Relaxed point defects in CdCaTe2O8 (P2/c)

Each is one defect in a periodic cell, named by the atoms that it adds and removes. Nearby atoms may have rearranged, and its site needn't be the most stable one. Unless it was free, the lattice is the bulk crystal's, which may come from another functional.

One O vacancy (Ca8Cd8O63Te16), relaxed in r2SCAN:
95
Lattice="-10.2455 0 0.0766 15.2586 0 9.8901 0 12.6558 0" pbc="T T T"
O -8.731 5.729 0.419
O -3.609 5.799 0.376
O -9.093 11.947 0.364
O -4.045 12.12 0.394
O -3.962 2.222 0.633
O -8.801 8.507 0.597
O -3.692 8.592 0.564
Te 0.199 1.049 1.204
Te -5.12 0.932 1.283
Cd -5.108 4.177 1.271
Te -7.673 7.224 1.303
Te -2.578 7.297 1.268
Ca -7.644 10.476 1.322
Ca -2.472 10.582 1.289
Cd -0.099 4.34 1.376
O -6.317 2.197 1.921
O -1.016 2.339 1.894
O -6.53 8.499 2.004
O -1.433 8.566 1.977
O -0.939 12.253 2.09
O -6.616 5.75 2.197
O -1.524 5.842 2.191
O -6.156 12.109 2.171
O 1.487 6.867 2.822
O 1.177 0.537 2.942
O -4.062 0.577 2.891
O -3.651 6.928 2.873
O 1.452 4.097 2.995
O -3.704 4.151 3.054
O 1.155 10.435 3.078
O -3.965 10.464 3.103
Ca -2.521 2.18 3.718
Te 2.558 5.409 3.719
Cd -0.024 8.526 3.748
Cd 5.103 8.502 3.726
Te 5.139 11.744 3.711
Te 0.052 11.783 3.711
Ca 2.613 2.154 3.808
Te -2.602 5.45 3.778
O -1.169 10.535 4.346
O 3.7 4.139 4.432
O -1.434 4.171 4.442
O 3.982 10.463 4.378
O -1.012 0.61 4.621
O 4.09 0.558 4.602
O 3.586 6.889 4.62
O -1.546 6.913 4.683
O 1.469 5.742 5.316
O 6.572 5.764 5.304
O 6.192 12.113 5.314
O 1.041 12.082 5.394
O 1.379 8.519 5.524
O 6.51 8.526 5.506
O 1.191 2.214 5.613
O 6.286 2.205 5.554
Te 0.022 0.926 6.232
Te 5.127 0.921 6.227
Cd -0.007 4.191 6.237
Cd 5.083 4.166 6.224
Te 2.509 7.229 6.223
Te 7.631 7.236 6.214
Ca 2.557 10.493 6.247
Ca 7.669 10.501 6.174
O 9.127 2.247 6.787
O 3.972 2.215 6.884
O 3.651 8.509 6.911
O 8.77 8.515 6.914
O 8.668 5.734 7.096
O 3.559 5.758 7.136
O 4.048 12.123 7.084
O 9.138 12.158 7.057
O 11.676 6.891 7.75
O 6.163 0.555 7.833
O 11.259 0.567 7.802
O 6.546 6.862 7.805
O 6.144 10.414 7.926
O 6.467 4.081 8.028
O 11.614 4.129 7.987
O 11.314 10.461 7.973
Ca 7.73 2.14 8.483
Ca 12.787 2.147 8.685
Te 7.599 5.392 8.704
Te 12.736 5.434 8.671
Cd 5.05 8.493 8.696
Cd 10.176 8.498 8.679
Te 5.07 11.702 8.724
Te 10.181 11.743 8.665
O 14.121 10.425 9.27
O 9.024 10.465 9.328
O 8.723 4.088 9.397
O 13.882 4.162 9.391
O 14.287 0.527 9.502
O 9.113 0.572 9.548
O 8.656 6.861 9.592
O 13.771 6.924 9.566
